Relaxed structures: amorphous C70H30 at 1.728 g/cm³

A learned potential made each cell by melting and quenching, and DFT then relaxed it at 0 K.

A cell of the glass, at a fixed density (C89H38), relaxed in r2SCAN+rVV10:
127
Lattice="10.2091 0 0 0 10.2091 0 0 0 10.2091" pbc="T T T"
C 5.874 6.671 0.038
H 10.023 8.149 0.04
C 0.401 3.029 0.108
C 2.959 4.54 0.138
C 5.933 8.958 0.124
H 8.791 9.396 0.098
C 6.573 5.518 0.163
H 6.222 9.995 0.238
C 4.208 2.493 0.284
C 1.69 2.423 0.445
C 6.64 7.846 0.457
C 10.104 4.249 0.572
C 2.362 5.682 0.68
C 7.991 5.864 0.702
H 0.598 6.691 0.695
C 8.054 7.513 0.772
C 2.948 3.265 0.933
C 6.277 3.252 1.143
C 5.301 2.328 1.262
H 0.254 4.548 1.555
H 7.842 0.142 1.73
H 4.243 7.389 2.039
C 8.209 5.506 2.162
C 2.493 5.878 2.167
C 8.591 7.842 2.234
C 7.017 3.304 2.376
C 9.449 9.062 2.433
C 8.609 0.101 2.513
H 9.208 1.015 2.469
C 2.997 3.507 2.459
C 5.398 1.667 2.566
C 0.581 9.227 2.586
H 0.853 0.067 2.664
C 1.749 8.384 2.653
C 7.89 4.313 2.833
C 3.306 4.914 2.817
C 8.933 6.513 2.792
H 7.67 8.088 2.798
C 3.004 8.996 2.793
C 4.554 0.687 2.866
C 1.788 6.905 2.935
C 4.133 8.051 2.893
C 3.322 0.212 2.983
C 6.48 2.351 3.269
H 8.049 0.115 3.457
C 2.731 2.683 3.522
C 4.494 5.15 3.602
C 2.56 1.255 3.791
H 4.971 4.207 3.863
C 9.779 6.182 3.864
C 5.264 6.242 3.951
C 0.961 6.377 4.023
C 4.837 7.657 3.974
C 8.474 4.101 4.113
H 6.213 6 4.424
H 2.741 3.229 4.46
C 9.458 4.964 4.554
C 6.908 2.38 4.656
C 8.3 2.891 4.832
H 3.131 6.818 4.782
H 7.012 8.563 4.94
C 2.182 0.755 4.999
H 2.28 4.955 5.019
H 2.237 9.877 5.061
C 1.374 5.511 5.28
C 0.244 4.542 5.433
C 5.017 8.214 5.39
H 9.807 0.329 5.553
C 9.299 2.417 5.668
C 6.186 2.502 5.786
C 2.924 7.154 5.778
C 6.303 8.412 5.763
C 0.24 3.238 5.912
H 8.137 0.657 6.001
C 9.163 0.995 6.141
C 3.866 8.037 6.298
C 1.956 1.329 6.361
H 2.279 3.46 6.417
C 1.842 6.533 6.375
H 5.575 5.861 6.455
C 1.468 2.754 6.624
H 2.944 1.253 6.849
H 1.347 0.614 6.92
C 6.55 5.627 6.872
C 6.058 3.114 6.989
C 7.007 8.071 7.007
C 6.861 4.35 7.142
H 9.345 6.917 7.145
H 9.418 0.849 7.188
H 5.545 0.654 7.28
C 7.341 6.742 7.266
H 7.862 4.143 7.531
C 3.448 8.541 7.537
H 1.304 2.837 7.706
C 1.513 6.9 7.736
C 7.746 8.926 7.903
C 8.686 6.791 8.03
C 5.155 1.211 8.133
C 2.249 8.074 8.134
H 7.504 9.963 8.097
C 5.397 2.559 8.172
H 2.992 3.584 8.438
H 3.798 5.129 8.366
C 8.616 8.175 8.617
H 0.07 1.614 8.704
H 9.108 2.94 8.784
C 0.755 6.256 8.836
C 3.796 9.363 8.803
C 4.212 0.564 8.948
C 9.561 5.889 8.916
C 3.617 4.278 9.014
H 3.913 6.585 9.148
C 2.309 9.158 9.153
C 9.719 2.256 9.376
C 4.887 3.42 9.373
H 7.066 3.729 9.474
C 4.668 7.146 9.644
C 4.727 8.506 9.638
C 1.544 10.134 9.731
H 0.473 10.028 9.798
C 3.574 1.281 9.925
H 9.032 1.617 9.948
C 8.983 8.358 10.02
C 6.222 4.066 10.096
C 9.191 5.222 10.111
C 2.178 1.156 10.196
C 1.316 6.339 10.164

A cell of the glass, at a fixed density (C88H38), relaxed in r2SCAN+rVV10:
126
Lattice="10.1721 0 0 0 10.1721 0 0 0 10.1721" pbc="T T T"
C 8.547 0.928 0.136
C 7.002 0.902 0.162
C 0.794 7.098 0.232
C 4.389 9.764 0.229
H 6.77 10.029 0.346
C 5.436 2.995 0.377
C 4.061 3.379 0.431
C 7.648 7.81 0.4
C 4.796 8.49 0.411
H 1.361 7.998 0.537
C 8.982 8.514 0.68
C 9.25 10.007 0.699
H 1.58 4.529 0.757
C 9.114 5.763 0.917
C 5.858 1.649 1.043
H 3.386 2.779 1.017
C 8.576 4.534 1.006
C 4.592 0.7 1.154
C 1.418 0.879 1.208
C 0.284 0.047 1.37
C 0.063 6.548 1.526
C 6.787 7.664 1.626
C 5.418 7.88 1.592
H 8.811 3.765 1.726
C 9.519 7.828 1.908
H 0.435 9.409 2.112
C 3.772 1.085 2.176
C 2.315 0.867 2.337
H 4.085 6.486 2.385
H 2.547 8.536 2.395
C 5.972 1.968 2.522
C 0.93 5.928 2.564
H 8.047 1.903 2.677
H 1.916 6.377 2.672
C 4.504 7.449 2.728
C 7.425 7.52 2.887
C 3.407 8.425 3.043
C 4.575 1.969 3.112
H 6.763 4.92 3.06
C 8.766 8.136 3.143
H 0.005 1.838 3.228
C 7.116 2.084 3.213
H 4.156 2.983 3.2
H 9.825 4.394 3.282
C 0.623 4.876 3.319
H 8.697 9.231 3.283
C 1.705 0.599 3.649
C 0.351 1.104 3.954
H 1.344 4.465 4.011
C 6.725 6.885 4.029
H 9.211 7.709 4.049
H 4.582 1.568 4.133
C 6.787 5.335 4.078
C 5.209 7.264 4.1
H 5.734 9.355 4.078
C 3.611 9.168 4.154
H 7.71 4.976 4.546
C 2.512 10.096 4.618
C 7.194 2.057 4.67
C 5.029 8.745 4.675
C 5.543 4.95 4.827
C 4.627 6.028 4.806
C 9.613 0.722 4.941
H 7.18 7.257 4.956
C 8.134 0.998 5.152
C 3.342 5.833 5.298
H 2.597 6.623 5.253
C 5.301 3.712 5.471
C 6.355 2.661 5.582
C 3.057 4.626 5.928
C 7.648 0.02 6.011
H 0.621 5.926 6.044
C 9.921 9.89 5.966
C 2.167 10.086 6.01
C 4.01 3.582 6.1
C 5.385 8.971 6.108
C 1.777 4.205 6.506
C 0.648 4.938 6.491
H 6.496 2.32 6.61
C 8.748 9.465 6.575
C 0.956 9.561 6.558
C 6.374 9.748 6.578
C 3.329 2.504 6.845
H 9.884 4.55 6.873
C 3.193 0.063 6.999
H 6.888 7.176 6.963
C 1.992 2.869 7.125
C 4.52 8.272 7.083
C 3.849 1.213 7.266
H 10.127 2.593 7.374
C 3.381 8.889 7.511
C 6.202 6.621 7.585
C 4.838 7.004 7.607
C 8.749 8.662 7.706
H 6.401 9.791 7.671
C 0.99 8.705 7.773
H 4.722 1.195 7.919
C 0.884 2.31 7.866
C 2.285 8.196 8.114
H 8.738 5.37 8.232
H 7.806 8.404 8.155
C 9.913 8.282 8.345
C 3.893 6.348 8.418
C 6.641 5.736 8.505
C 2.578 6.905 8.702
H 9.68 3.823 8.927
C 7.994 5.495 9.021
C 0.62 1.732 9.149
H 1.537 4.19 9.217
C 5.717 4.957 9.225
C 4.346 5.234 9.161
H 6.67 1.117 9.308
C 8.913 3.219 9.394
H 3.985 9.99 9.416
C 9.338 1.943 9.649
C 1.768 6.256 9.635
H 2.64 1.478 9.677
C 9.722 7.631 9.687
H 4.714 7.838 9.72
H 7.073 8.253 9.757
C 6.318 3.903 9.944
C 7.843 4.155 9.892
C 3.499 4.457 9.949
C 1.625 1.36 10.039
C 2.038 4.821 9.981
C 8.533 6.591 9.977

A cell of the glass, at a fixed density (C89H38), relaxed in r2SCAN+rVV10:
127
Lattice="10.2091 0 0 0 10.2091 0 0 0 10.2091" pbc="T T T"
H 8.214 1.581 0.022
C 3.056 10.122 0.019
C 10.191 1.18 0.15
C 6.521 6.228 0.091
C 8.798 8.28 0.091
C 7.457 8.503 0.092
C 1.739 9.595 0.091
C 7.671 4.058 0.222
H 5.61 5.639 0.188
C 1.643 8.184 0.227
H 7.164 9.536 0.246
H 9.405 9.138 0.338
H 2.498 5.472 0.398
H 4.691 2.099 0.597
C 5.574 1.474 0.79
C 2.7 7.544 0.946
C 4.026 9.635 0.952
H 10.151 1.114 1.233
C 2.482 6.088 1.313
C 5.139 0.148 1.405
C 7.051 3.522 1.418
C 3.751 8.313 1.463
C 6.565 2.262 1.618
H 1.448 5.978 1.672
H 2.48 0.713 2.268
H 8.102 5.157 2.329
C 3.458 5.496 2.273
H 2.589 3.537 2.414
C 4.62 7.741 2.413
C 5.897 9.787 2.454
C 7.774 4.156 2.608
C 7.214 1.603 2.684
C 3.438 4.159 2.693
C 4.458 6.363 2.74
H 0.544 8.863 2.731
H 0.872 1.044 2.882
H 0.142 4.805 2.862
C 5.69 8.476 2.937
C 6.965 0.282 3.015
C 8.902 3.288 3.029
C 1.794 0.487 3.087
C 1.46 9.215 3.205
C 8.41 1.997 3.303
C 10.103 3.866 3.352
C 4.502 3.582 3.456
C 5.471 5.817 3.48
C 5.574 4.454 3.714
C 6.679 7.931 3.841
C 7.954 9.998 3.911
C 7.023 4.281 4.023
H 0.827 6.721 3.985
C 2.157 8.392 4.023
C 6.547 6.547 4.075
C 8.879 0.925 4.154
C 4.594 2.296 4.159
C 7.801 8.667 4.288
C 2.396 0.879 4.388
C 0.639 3.476 4.461
C 1.666 7.151 4.529
H 3.059 8.761 4.504
C 3.752 1.319 4.635
H 7.298 3.438 4.627
H 5.558 2.238 4.657
C 7.38 5.622 4.699
H 1.458 4.12 4.764
H 8.529 8.151 4.904
C 9.88 1.176 5.072
C 0.374 2.408 5.277
H 9.761 6.494 5.285
H 0.151 9.319 5.482
C 1.854 0.452 5.59
H 6.175 0.194 5.725
C 2.004 6.666 5.763
C 0.396 0.112 5.86
H 7.004 2.622 5.882
C 4.093 0.696 5.964
C 10.037 5.78 6.046
C 7.718 5.476 6.079
H 0.966 2.409 6.187
H 2.898 7.063 6.23
C 5.244 10.145 6.226
C 8.953 5.032 6.531
C 1.123 5.783 6.514
C 2.843 0.518 6.6
C 6.972 2.852 6.947
C 6.536 5.416 6.941
C 5.142 8.918 6.869
C 6.181 7.975 7.123
H 4.125 8.619 7.091
C 6.136 4.093 7.249
C 0.048 0.188 7.333
C 5.741 6.54 7.266
H 8.323 7.727 7.329
C 7.495 8.432 7.279
H 6.426 2.016 7.383
C 9.189 4.001 7.475
C 8.351 2.877 7.563
C 1.418 4.914 7.648
C 7.734 9.809 7.597
C 8.844 0.378 7.753
C 4.871 3.893 7.765
C 4.452 6.264 7.755
H 6.826 0.1 7.933
H 4.515 2.882 7.948
C 3.978 4.961 7.916
C 2.47 0.469 7.955
H 3.798 7.071 8.068
C 2.611 4.578 8.214
C 1.049 0.341 8.251
C 8.766 1.761 8.311
C 0.266 4.114 8.254
H 0.662 3.12 8.479
H 4.409 0.782 8.791
H 2.553 3.745 8.921
C 3.372 0.561 9.013
C 9.689 4.574 9.473
H 1.204 6.312 9.641
C 0.779 0.334 9.684
C 8.981 5.824 9.704
C 9.111 2.034 9.751
C 9.55 7.145 9.879
C 0.716 7.244 9.882
H 5.992 1.277 9.995
C 8.899 3.516 10.017
H 5.406 7.991 10.083
C 7.7 5.468 10.192
C 6.4 7.581 10.176

A cell of the glass, at a fixed density (C89H38), relaxed in r2SCAN+rVV10:
127
Lattice="10.2091 0 0 0 10.2091 0 0 0 10.2091" pbc="T T T"
H 1.33 0.492 0.081
H 5.899 5.738 0.217
C 9.319 8.519 0.179
H 8.972 0.913 0.336
H 0.111 5.198 0.269
C 7.895 8.936 0.265
C 0.04 6.241 0.544
C 7.804 3.995 0.665
H 7.25 4.886 0.914
C 3.63 7.977 1.049
C 5.019 3.991 1.115
C 5.752 8.999 1.114
C 7.027 8.382 1.28
C 8.992 0.896 1.419
C 7.324 2.868 1.414
C 10.103 8.9 1.435
C 0.921 6.697 1.536
C 5.902 2.949 1.646
C 3.864 6.812 1.695
C 3.856 4.257 1.795
C 3.186 5.548 1.76
H 3.339 1.415 1.894
C 1.819 5.605 1.934
C 4.587 8.736 1.941
C 8.041 1.732 2.035
C 0.785 7.992 2.034
C 9.848 10.141 1.999
C 7.241 7.403 2.243
H 8.238 6.993 2.388
H 4.183 9.609 2.446
C 5.348 1.972 2.463
C 1.187 4.479 2.489
C 3.882 1.879 2.728
H 0.135 4.563 2.736
C 4.767 7.447 2.79
H 0.122 0.122 2.949
H 9.881 2.57 2.875
C 3.401 3.342 2.883
H 1.347 8.31 2.909
C 1.943 3.532 3.108
C 6.186 6.954 3.086
C 7.519 1.218 3.312
C 6.108 1.211 3.362
H 5.119 4.419 3.626
H 4.205 7.492 3.73
C 0.053 2.344 3.854
C 4.176 4.001 3.949
H 3.078 0.21 3.977
C 3.822 1.014 4.013
H 8.474 5.557 4.124
C 1.313 2.817 4.154
C 6.385 6.211 4.236
C 5.228 0.521 4.255
C 8.365 0.734 4.381
C 9.606 1.418 4.668
H 7.335 4.332 4.705
C 7.597 5.402 4.771
H 3.563 1.624 4.878
C 5.53 9.751 5.141
C 3.877 4.195 5.255
C 5.414 6.244 5.335
C 8.072 9.851 5.263
C 1.84 2.796 5.494
C 6.814 9.224 5.468
H 4.699 9.261 5.65
C 0.082 1.164 5.859
H 9.351 3.547 5.923
C 4.728 5.119 5.876
C 2.881 3.578 6.075
C 6.83 7.967 6.085
C 9.15 9.296 6.05
H 5.637 2.13 6.221
C 7.965 5.777 6.236
H 7.402 1.995 6.348
C 1.037 2.072 6.349
C 5.643 7.155 6.325
C 7.983 7.223 6.33
C 0.021 10.093 6.441
C 9.194 7.945 6.46
C 6.485 2.15 6.91
H 2.866 6.865 6.918
C 0.174 7.389 6.944
C 9.095 3.71 6.962
H 0.242 6.315 7.085
C 1.126 9.574 7.13
C 4.739 5.253 7.218
H 6.515 3.163 7.327
C 8.39 4.892 7.268
C 1.248 8.199 7.307
H 1.964 0.011 7.363
C 2.939 3.761 7.52
C 0.89 2.527 7.674
C 5.357 6.501 7.66
C 2.52 7.576 7.671
H 4.159 1.444 7.893
C 6.3 1.157 8.005
C 9.736 2.958 7.967
H 8.347 0.529 8.126
C 3.888 4.639 8.084
H 6.355 6.31 8.069
C 1.851 3.292 8.278
C 4.963 0.968 8.447
H 8.067 7.305 8.463
C 7.354 0.424 8.552
C 8.379 5.22 8.719
C 3.293 7.704 8.759
C 4.502 6.851 8.889
C 8.476 6.537 9.113
H 1.655 3.75 9.246
C 9.337 3.044 9.278
H 5.942 4.304 9.439
C 4.083 5.387 9.371
C 4.67 0.146 9.511
H 9.792 9.022 9.52
H 5.149 7.286 9.646
C 7.108 9.768 9.638
C 8.531 4.088 9.683
C 3.291 10.003 9.872
H 2.632 1.783 10.008
H 9.765 2.377 10.012
H 3.177 5.424 9.965
C 2.952 8.515 10.014
C 2.363 0.735 10.061
C 5.313 4.856 10.142
C 9.329 7.033 10.121
H 1.868 8.471 10.141
C 5.763 9.749 10.168

A cell of the glass, at a fixed density (C88H38), relaxed in r2SCAN+rVV10:
126
Lattice="10.1721 0 0 0 10.1721 0 0 0 10.1721" pbc="T T T"
C 2.908 5.438 0.055
C 1.257 7.213 0.075
C 2.051 1.163 0.231
H 5.032 4.969 0.225
C 5.231 0.63 0.28
H 1.163 4.105 0.392
C 6.882 9.068 0.353
H 8.893 5.571 0.536
C 0.716 1.047 0.657
H 4.685 1.439 0.738
C 0.92 8.331 0.745
C 6.319 0.053 0.939
H 6.125 2.61 0.938
C 1.909 4.737 0.88
H 2.835 1.085 0.973
H 1.706 9.011 1.053
C 8.753 7.558 1.227
C 7.45 7.99 1.177
C 9.728 8.588 1.162
C 8.755 6.053 1.526
H 5.194 4.656 1.732
C 9.322 9.798 1.735
C 6.587 7.029 1.827
C 0.146 0.67 1.924
C 7.322 5.889 1.917
C 5.997 2.715 2.003
H 4.524 9.041 2.005
C 6.912 0.512 2.203
C 1.767 5.021 2.193
H 3.629 5.988 2.155
C 5.69 4.079 2.496
C 9.409 5.042 2.532
C 8.176 0.089 2.551
C 7.081 4.702 2.633
C 5.452 7.247 2.669
C 4.568 8.249 2.742
H 2.405 1.85 2.849
C 0.506 4.646 2.832
C 6.371 1.745 2.865
C 2.931 5.719 2.946
H 1.686 7.453 2.866
C 8.303 4.251 3.059
C 10.118 1.063 3.325
H 5.377 6.496 3.455
H 8.5 3.352 3.63
H 0.568 3.914 3.633
C 2.43 7.065 3.565
C 8.829 0.716 3.689
C 4.798 4.014 3.684
H 2.937 9.147 3.718
C 3.516 8.209 3.79
C 2.187 1.749 3.907
C 3.665 4.789 3.926
C 0.932 1.426 4.297
C 6.328 2.16 4.298
H 3 1.964 4.584
C 5.309 3.123 4.648
H 10.163 9.177 4.645
C 1.778 6.872 4.962
C 9.699 8.274 5.011
C 8.225 0.674 5.068
C 3.099 4.693 5.223
C 0.297 7.14 5.187
C 7.136 1.706 5.333
C 3.881 8.114 5.271
C 8.305 8.236 5.297
C 7.451 9.432 5.307
H 5.668 0.286 5.4
C 1.885 5.429 5.415
C 6.101 9.471 5.524
C 0.486 1.27 5.695
C 7.748 7.018 5.696
C 9.902 5.997 5.775
H 6.676 6.95 5.844
C 0.725 4.973 5.915
C 2.716 7.614 5.902
C 4.878 3.255 5.981
C 9.37 0.948 6.05
C 8.544 5.938 6.073
C 4.966 8.618 6.052
H 0.56 3.952 6.23
H 2.519 1.552 6.335
C 3.716 4.007 6.257
C 1.52 1.347 6.69
C 6.855 2.039 6.685
H 6.911 4.801 6.845
C 7.992 4.881 6.883
C 5.717 2.77 7.017
C 2.523 7.626 7.243
H 3.688 0.568 7.446
C 8.995 0.832 7.487
C 4.757 8.649 7.458
H 8.615 9.972 7.61
C 3.2 4.041 7.659
C 8.675 4.111 7.748
H 1.615 7.219 7.679
C 7.754 1.712 7.845
H 2.574 3.163 7.839
H 2.546 4.905 7.804
H 6.593 7.1 7.782
H 9.743 4.24 7.887
C 1.31 1.141 8.025
C 3.602 8.01 8.062
C 5.574 3.41 8.33
C 3.658 0.722 8.518
C 10.136 0.979 8.467
H 8.185 7.45 8.473
C 5.534 9.338 8.523
H 7.157 1.132 8.559
C 8.016 3.052 8.587
C 4.313 4.096 8.655
C 7.113 7.391 8.688
C 2.395 1.077 9.029
C 6.7 3.57 9.056
C 4.813 0.213 9.183
C 6.568 8.684 9.209
H 6.975 6.586 9.417
C 3.654 7.558 9.37
H 8.653 2.854 9.453
C 9.882 0.948 9.794
C 4.158 4.816 9.776
H 6.728 4.249 9.903
H 4.606 7.568 9.891
H 0.459 6.533 9.951
C 2.617 6.741 9.964
H 8.852 0.858 10.115
